Relaxed structures from a DFT study of SiCl4 adsorbed on Si-terminated Mo3Si(110)

They can include metastable forms and reference structures, such as a clean host or a free molecule. Learned potentials proposed many of the starting structures, and made any amorphous part.

A slab (Cl4Mo48Si25), relaxed in rev-vdW-DF2 with the first 32 atoms held:
77
Lattice="11.9807 0 0 -3.9936 11.2955 0 0 0 25" pbc="T T F"
Si 5.99 0 6
Si 9.984 1.412 6
Si 1.997 2.824 6
Si 5.99 4.236 6
Si -1.997 5.648 6
Si 1.997 7.06 6
Si 5.99 8.472 6
Si -1.997 9.884 6
Mo 0.499 0.706 6.865
Mo 3.494 0.706 6.865
Mo -0.499 3.53 6.865
Mo 8.486 3.53 6.865
Mo 4.493 6.354 6.865
Mo 7.488 6.354 6.865
Mo 0.499 9.178 6.865
Mo 3.494 9.178 6.865
Mo 7.987 0.706 7.729
Mo 5.99 2.118 7.729
Mo 3.994 3.53 7.729
Mo 1.997 4.942 7.729
Mo 0 6.354 7.729
Mo -1.997 7.766 7.729
Mo 7.987 9.178 7.729
Mo 5.99 10.589 7.729
Mo 1.498 2.118 8.594
Mo 10.483 2.118 8.594
Mo 6.489 4.942 8.594
Mo 9.485 4.942 8.594
Mo 2.496 7.766 8.594
Mo 5.491 7.766 8.594
Mo -1.498 10.589 8.594
Mo 1.498 10.589 8.594
Si 0.008 0.013 9.438
Si 3.985 1.397 9.438
Si 7.994 2.833 9.443
Si -0.01 4.222 9.437
Si 4.003 5.66 9.438
Si 7.977 7.046 9.437
Si 0.01 8.486 9.437
Si 3.982 9.87 9.438
Mo 9.421 0.624 10.315
Mo 6.551 0.794 10.326
Mo 5.435 3.443 10.315
Mo 2.556 3.615 10.318
Mo 1.437 6.268 10.317
Mo -1.438 6.438 10.314
Mo -2.556 9.092 10.317
Mo 6.55 9.262 10.318
Mo 1.994 0.704 11.162
Mo -0.001 2.118 11.16
Mo 9.981 3.528 11.162
Mo 7.986 4.939 11.162
Mo 5.99 6.353 11.16
Mo 3.992 7.762 11.162
Mo 1.996 9.175 11.162
Mo -0.002 10.588 11.162
Mo 4.442 2.049 12.095
Mo 7.534 2.182 12.148
Mo 0.452 4.878 12.104
Mo 3.535 5.006 12.108
Mo 8.441 7.7 12.104
Mo -0.454 7.83 12.102
Mo 4.445 10.518 12.095
Mo 7.535 10.649 12.108
Si 6.033 0.06 12.69
Si 9.948 1.339 12.677
Si 2.038 2.886 12.688
Si 5.934 4.177 12.677
Si -1.952 5.711 12.678
Si 1.95 6.995 12.689
Si 6.035 8.531 12.688
Si -2.042 9.818 12.689
Cl 7.579 2.241 15.405
Cl 10.58 3.627 15.807
Cl 7.844 5.539 15.801
Si 8.621 3.739 16.346
Cl 8.444 3.489 18.356

A slab (Cl4Mo48Si25), relaxed in rev-vdW-DF2 with the first 32 atoms held:
77
Lattice="11.9807 0 0 -3.9936 11.2955 0 0 0 25" pbc="T T F"
Si 5.99 0 6
Si 9.984 1.412 6
Si 1.997 2.824 6
Si 5.99 4.236 6
Si -1.997 5.648 6
Si 1.997 7.06 6
Si 5.99 8.472 6
Si -1.997 9.884 6
Mo 0.499 0.706 6.865
Mo 3.494 0.706 6.865
Mo -0.499 3.53 6.865
Mo 8.486 3.53 6.865
Mo 4.493 6.354 6.865
Mo 7.488 6.354 6.865
Mo 0.499 9.178 6.865
Mo 3.494 9.178 6.865
Mo 7.987 0.706 7.729
Mo 5.99 2.118 7.729
Mo 3.994 3.53 7.729
Mo 1.997 4.942 7.729
Mo 0 6.354 7.729
Mo -1.997 7.766 7.729
Mo 7.987 9.178 7.729
Mo 5.99 10.589 7.729
Mo 1.498 2.118 8.594
Mo 10.483 2.118 8.594
Mo 6.489 4.942 8.594
Mo 9.485 4.942 8.594
Mo 2.496 7.766 8.594
Mo 5.491 7.766 8.594
Mo -1.498 10.589 8.594
Mo 1.498 10.589 8.594
Si 0.006 0.009 9.443
Si 3.984 1.398 9.437
Si 7.997 2.836 9.438
Si -0.01 4.222 9.437
Si 4.004 5.662 9.437
Si 7.976 7.046 9.438
Si 0.008 8.484 9.438
Si 3.985 9.868 9.438
Mo 9.429 0.619 10.315
Mo 6.549 0.791 10.318
Mo 5.431 3.444 10.317
Mo 2.556 3.615 10.314
Mo 1.437 6.268 10.317
Mo -1.438 6.438 10.318
Mo -2.559 9.096 10.315
Mo 6.551 9.265 10.326
Mo 1.994 0.704 11.162
Mo -0.001 2.115 11.162
Mo 9.984 3.529 11.16
Mo 7.986 4.938 11.162
Mo 5.989 6.351 11.162
Mo 3.992 7.764 11.162
Mo 1.994 9.175 11.162
Mo -0.001 10.589 11.16
Mo 4.446 2.054 12.104
Mo 7.529 2.182 12.108
Mo 0.454 4.876 12.104
Mo 3.54 5.006 12.102
Mo 8.438 7.694 12.095
Mo -0.452 7.825 12.108
Mo 4.442 10.52 12.095
Mo 7.533 10.654 12.148
Si 6.032 0.062 12.688
Si 9.927 1.354 12.677
Si 2.041 2.887 12.678
Si 5.943 4.171 12.689
Si -1.952 5.707 12.688
Si 1.951 6.994 12.689
Si 6.033 8.532 12.69
Si -2.033 9.811 12.677
Cl 7.574 10.718 15.397
Cl 2.58 0.824 15.812
Cl -0.166 2.721 15.792
Si 0.617 0.925 16.341
Cl 0.43 0.677 18.351

A slab (Cl4Mo48Si25), relaxed in rev-vdW-DF2 with the first 32 atoms held:
77
Lattice="11.9807 0 0 -3.9936 11.2955 0 0 0 25" pbc="T T F"
Si 5.99 0 6
Si 9.984 1.412 6
Si 1.997 2.824 6
Si 5.99 4.236 6
Si -1.997 5.648 6
Si 1.997 7.06 6
Si 5.99 8.472 6
Si -1.997 9.884 6
Mo 0.499 0.706 6.865
Mo 3.494 0.706 6.865
Mo -0.499 3.53 6.865
Mo 8.486 3.53 6.865
Mo 4.493 6.354 6.865
Mo 7.488 6.354 6.865
Mo 0.499 9.178 6.865
Mo 3.494 9.178 6.865
Mo 7.987 0.706 7.729
Mo 5.99 2.118 7.729
Mo 3.994 3.53 7.729
Mo 1.997 4.942 7.729
Mo 0 6.354 7.729
Mo -1.997 7.766 7.729
Mo 7.987 9.178 7.729
Mo 5.99 10.589 7.729
Mo 1.498 2.118 8.594
Mo 10.483 2.118 8.594
Mo 6.489 4.942 8.594
Mo 9.485 4.942 8.594
Mo 2.496 7.766 8.594
Mo 5.491 7.766 8.594
Mo -1.498 10.589 8.594
Mo 1.498 10.589 8.594
Si 0.01 0.012 9.438
Si 3.984 1.398 9.436
Si 7.997 2.837 9.437
Si -0.012 4.222 9.44
Si 4.002 5.66 9.437
Si 7.979 7.045 9.437
Si 0.007 8.481 9.445
Si 3.984 9.871 9.435
Mo 9.424 0.622 10.319
Mo 6.549 0.789 10.32
Mo 5.432 3.443 10.317
Mo 2.555 3.614 10.316
Mo 1.432 6.27 10.31
Mo -1.435 6.441 10.324
Mo -2.551 9.091 10.315
Mo 6.548 9.263 10.318
Mo 1.997 0.708 11.16
Mo -0.001 2.116 11.163
Mo 9.983 3.529 11.164
Mo 7.986 4.94 11.16
Mo 5.989 6.352 11.16
Mo 3.996 7.767 11.156
Mo 1.995 9.178 11.162
Mo 0.001 10.589 11.164
Mo 4.448 2.051 12.105
Mo 7.534 2.183 12.104
Mo 0.454 4.879 12.107
Mo 3.544 5.002 12.101
Mo 8.433 7.696 12.095
Mo 4.445 10.523 12.104
Mo 7.526 10.655 12.107
Mo -0.45 7.832 12.15
Si 6.034 0.06 12.692
Si 9.937 1.349 12.691
Si 2.044 2.887 12.686
Si 5.946 4.171 12.688
Si -1.957 5.714 12.686
Si 1.968 6.988 12.658
Si 6.032 8.533 12.688
Si -2.057 9.828 12.674
Cl -0.309 8.266 15.277
Cl 0.272 5.013 15.823
Cl 2.759 7.226 16.084
Si 0.77 6.908 16.381
Cl 0.317 7.178 18.345

A slab (Cl4Mo48Si25), relaxed in rev-vdW-DF2 with the first 32 atoms held:
77
Lattice="11.9807 0 0 -3.9936 11.2955 0 0 0 25" pbc="T T F"
Si 5.99 0 6
Si 9.984 1.412 6
Si 1.997 2.824 6
Si 5.99 4.236 6
Si -1.997 5.648 6
Si 1.997 7.06 6
Si 5.99 8.472 6
Si -1.997 9.884 6
Mo 0.499 0.706 6.865
Mo 3.494 0.706 6.865
Mo -0.499 3.53 6.865
Mo 8.486 3.53 6.865
Mo 4.493 6.354 6.865
Mo 7.488 6.354 6.865
Mo 0.499 9.178 6.865
Mo 3.494 9.178 6.865
Mo 7.987 0.706 7.729
Mo 5.99 2.118 7.729
Mo 3.994 3.53 7.729
Mo 1.997 4.942 7.729
Mo 0 6.354 7.729
Mo -1.997 7.766 7.729
Mo 7.987 9.178 7.729
Mo 5.99 10.589 7.729
Mo 1.498 2.118 8.594
Mo 10.483 2.118 8.594
Mo 6.489 4.942 8.594
Mo 9.485 4.942 8.594
Mo 2.496 7.766 8.594
Mo 5.491 7.766 8.594
Mo -1.498 10.589 8.594
Mo 1.498 10.589 8.594
Si 0.01 0.014 9.437
Si 3.984 1.4 9.438
Si 7.997 2.838 9.437
Si -0.007 4.227 9.443
Si 4.002 5.663 9.438
Si 7.979 7.047 9.438
Si 0.012 8.485 9.438
Si 3.984 9.87 9.437
Mo 9.425 0.621 10.314
Mo 6.55 0.792 10.317
Mo 5.431 3.445 10.318
Mo 2.552 3.617 10.315
Mo 1.436 6.266 10.326
Mo -1.434 6.436 10.315
Mo -2.556 9.093 10.318
Mo 6.55 9.263 10.317
Mo 1.997 0.707 11.16
Mo 0 2.121 11.162
Mo 9.987 3.532 11.162
Mo 7.988 4.942 11.16
Mo 5.993 6.356 11.162
Mo 3.995 7.768 11.162
Mo 1.998 9.18 11.162
Mo 0.001 10.593 11.162
Mo 4.452 2.054 12.108
Mo 7.535 2.182 12.104
Mo 0.453 4.877 12.148
Mo 3.545 5.011 12.095
Mo 8.439 7.706 12.108
Mo -0.451 7.837 12.095
Mo 4.447 10.526 12.102
Mo 7.533 10.655 12.104
Si 6.037 0.065 12.689
Si 9.939 1.349 12.678
Si 2.053 2.882 12.677
Si 5.949 4.174 12.688
Si -1.961 5.721 12.677
Si 1.954 7 12.69
Si 6.036 8.538 12.689
Si -2.041 9.824 12.688
Cl 0.406 4.818 15.402
Cl 0.114 1.524 15.807
Cl 9.373 3.456 15.802
Si -0.65 3.332 16.345
Cl -0.475 3.585 18.355

A slab (Cl4Mo48Si25), relaxed in rev-vdW-DF2 with the first 32 atoms held:
77
Lattice="11.9807 0 0 -3.9936 11.2955 0 0 0 25" pbc="T T F"
Si 5.99 0 6
Si 9.984 1.412 6
Si 1.997 2.824 6
Si 5.99 4.236 6
Si -1.997 5.648 6
Si 1.997 7.06 6
Si 5.99 8.472 6
Si -1.997 9.884 6
Mo 0.499 0.706 6.865
Mo 3.494 0.706 6.865
Mo -0.499 3.53 6.865
Mo 8.486 3.53 6.865
Mo 4.493 6.354 6.865
Mo 7.488 6.354 6.865
Mo 0.499 9.178 6.865
Mo 3.494 9.178 6.865
Mo 7.987 0.706 7.729
Mo 5.99 2.118 7.729
Mo 3.994 3.53 7.729
Mo 1.997 4.942 7.729
Mo 0 6.354 7.729
Mo -1.997 7.766 7.729
Mo 7.987 9.178 7.729
Mo 5.99 10.589 7.729
Mo 1.498 2.118 8.594
Mo 10.483 2.118 8.594
Mo 6.489 4.942 8.594
Mo 9.485 4.942 8.594
Mo 2.496 7.766 8.594
Mo 5.491 7.766 8.594
Mo -1.498 10.589 8.594
Mo 1.498 10.589 8.594
Si 0.007 0.009 9.443
Si 3.984 1.398 9.437
Si 7.997 2.836 9.438
Si -0.01 4.222 9.437
Si 4.004 5.662 9.437
Si 7.976 7.046 9.438
Si 0.008 8.484 9.438
Si 3.985 9.868 9.438
Mo 9.429 0.619 10.315
Mo 6.549 0.791 10.318
Mo 5.431 3.444 10.317
Mo 2.556 3.615 10.314
Mo 1.437 6.268 10.317
Mo -1.438 6.438 10.318
Mo -2.559 9.096 10.315
Mo 6.551 9.265 10.326
Mo 1.994 0.704 11.162
Mo -0.001 2.115 11.162
Mo 9.984 3.529 11.16
Mo 7.986 4.938 11.162
Mo 5.989 6.352 11.162
Mo 3.992 7.764 11.162
Mo 1.994 9.175 11.162
Mo -0.001 10.589 11.16
Mo 4.446 2.054 12.104
Mo 7.529 2.182 12.108
Mo 0.454 4.876 12.104
Mo 3.54 5.006 12.102
Mo 8.438 7.695 12.095
Mo -0.452 7.825 12.108
Mo 4.442 10.521 12.096
Mo 7.534 10.654 12.148
Si 6.032 0.062 12.688
Si 9.928 1.354 12.677
Si 2.041 2.887 12.678
Si 5.943 4.171 12.689
Si -1.952 5.708 12.688
Si 1.952 6.994 12.689
Si 6.033 8.532 12.69
Si -2.033 9.811 12.677
Cl 7.581 10.716 15.404
Cl 2.612 0.774 15.801
Cl -0.105 2.714 15.808
Si 0.655 0.904 16.345
Cl 0.481 0.652 18.355
